Relaxed point defects in TeSb3Tb4 (Pm-3m)

Each is one defect in a periodic cell, named by the atoms that it adds and removes. Nearby atoms may have rearranged, and its site needn't be the most stable one. Unless it was free, the lattice is the bulk crystal's, which may come from another functional.

One Te vacancy (Sb18Tb24Te5), relaxed in r2SCAN+rVV10:
47
Lattice="6.1707 -6.1707 6.1707 12.3414 -12.3414 0 30.8535 -12.3414 0" pbc="T T T"
Tb 37.026 -21.598 0
Sb 40.116 -21.609 0
Te 30.854 -18.461 0
Tb 33.935 -18.509 0
Tb 24.687 -15.453 0
Sb 21.598 -15.427 0
Sb 27.775 -15.419 0
Tb 30.851 -15.37 0
Te 24.722 -12.352 0
Tb 15.367 -12.339 0
Te 18.473 -12.331 0
Tb 21.597 -12.341 0
Tb 27.828 -12.344 0
Tb 12.344 -9.312 0
Sb 15.42 -9.264 0
Sb 21.597 -9.256 0
Tb 18.508 -9.23 0
Te 6.171 -6.171 0
Tb 9.26 -6.174 0
Te 12.341 -6.222 0
Tb 15.427 -6.171 0
Sb 3.079 -3.074 0
Tb 6.169 -3.085 0
Sb 40.119 -24.681 3.079
Tb 33.944 -21.594 3.087
Sb 37.026 -21.588 3.093
Tb 24.682 -18.513 3.087
Sb 27.768 -18.512 3.088
Tb 30.855 -18.511 3.087
Sb 33.948 -18.511 3.092
Sb 18.511 -15.436 3.093
Tb 21.592 -15.431 3.087
Sb 24.683 -15.427 3.085
Tb 27.773 -15.423 3.084
Sb 30.855 -15.417 3.078
Tb 12.341 -12.341 3.056
Sb 15.418 -12.343 3.079
Tb 18.511 -12.342 3.084
Sb 21.597 -12.341 3.083
Tb 24.684 -12.34 3.084
Tb 9.256 -9.256 3.085
Sb 12.34 -9.266 3.078
Tb 15.422 -9.26 3.084
Sb 18.512 -9.256 3.085
Tb 6.171 -6.171 3.114
Sb 9.247 -6.172 3.092
Tb 3.085 -3.085 3.085
